Relaxed structures: I4/mmm In(101) on P6/mmm YSi2(10-10)

5 cells of In(101) on 3 of YSi2(10-10), with [13-1] along [1-213]; the film is strained by +2.9% and −1.1% in the plane and −1.2% along its normal. The learned potential PET-MAD placed the film on the substrate, for up to three pairs of terminations. DFT then relaxed up to 6 Å on each side of the interface, with the rest of the substrate held and the rest of the film rigid, and the same atoms of each slab alone.

The interface (In25Si24Y12), relaxed in r2SCAN+rVV10:
61
Lattice="3.9753 4.0667 0 -7.9507 4.0667 0 0 0 38.4" pbc="T T F"
Si -5.963 4.065 6.52
Si -1.988 4.065 6.52
Si 1.988 4.065 6.52
Y -3.975 2.034 7.605
Y 0.001 2.034 7.605
Y -3.975 6.101 7.605
Si -5.961 4.065 8.797
Si -1.986 4.065 8.797
Si 1.989 4.065 8.797
Si -1.987 2.03 9.999
Si -5.962 6.096 9.999
Si -1.987 6.096 9.999
Y -3.976 4.066 11.2
Y -0.001 4.066 11.2
Y 3.974 4.065 11.2
Si -1.988 2.033 12.315
Si 1.988 2.033 12.315
Si -1.988 6.1 12.315
Si -5.963 4.067 13.489
Si -1.988 4.067 13.489
Si 1.988 4.067 13.489
Y -0.005 2.028 14.611
Y -3.977 6.099 14.623
Y 0.003 6.093 14.616
Si 1.981 4.046 15.819
Si -5.965 4.067 15.815
Si -1.976 4.052 15.813
Si -2 2.015 16.99
Si -5.968 6.091 17.02
Si -1.995 6.089 16.983
Y -0.006 0.004 18.087
Y -3.974 4.046 18.057
Y -0.016 4.035 18.102
Si -2.084 1.959 19.315
Si -5.846 6.105 19.345
Si -1.993 6.156 19.294
In 0.046 1.878 21.115
In -2.232 4.145 21.129
In -5.236 3.877 21.305
In -4.255 7.001 21.464
In 0.748 4.863 21.581
In -1.227 2.991 24.029
In -6.75 4.716 24.082
In -3.52 5.445 24.073
In -0.451 6.313 24.074
In 2.014 3.81 24.175
In -0.618 1.337 26.77
In -3.003 3.776 26.77
In 0.177 4.59 26.77
In -5.388 6.217 26.77
In -2.208 7.03 26.77
In -2.481 1.899 29.363
In 0.699 2.713 29.363
In -4.866 4.339 29.363
In -1.686 5.153 29.363
In -4.071 7.593 29.363
In -4.339 2.479 32.05
In -1.159 3.292 32.05
In 2.021 4.105 32.05
In -6.724 4.919 32.05
In -3.544 5.732 32.05

The strained slab of I4/mmm In(101) alone (In25), relaxed in r2SCAN+rVV10:
25
Lattice="3.9753 4.0667 0 -7.9507 4.0667 0 0 0 24" pbc="T T F"
In -2.611 1.377 6.635
In 0.568 2.192 6.635
In -4.994 3.821 6.638
In -1.815 4.632 6.635
In -4.2 7.073 6.637
In -1.27 2.902 9.325
In 1.91 3.715 9.325
In -6.836 4.531 9.326
In -3.654 5.343 9.327
In -0.474 6.154 9.325
In -0.774 1.149 11.991
In -3.159 3.589 11.991
In 0.021 4.402 11.991
In -5.545 6.029 11.991
In -2.364 6.842 11.991
In -2.637 1.712 14.584
In 0.543 2.525 14.584
In -5.022 4.152 14.584
In -1.842 4.965 14.584
In -4.227 7.405 14.584
In -1.315 3.104 17.271
In 1.865 3.918 17.271
In -6.881 4.731 17.271
In -3.701 5.544 17.271
In -0.52 6.358 17.271
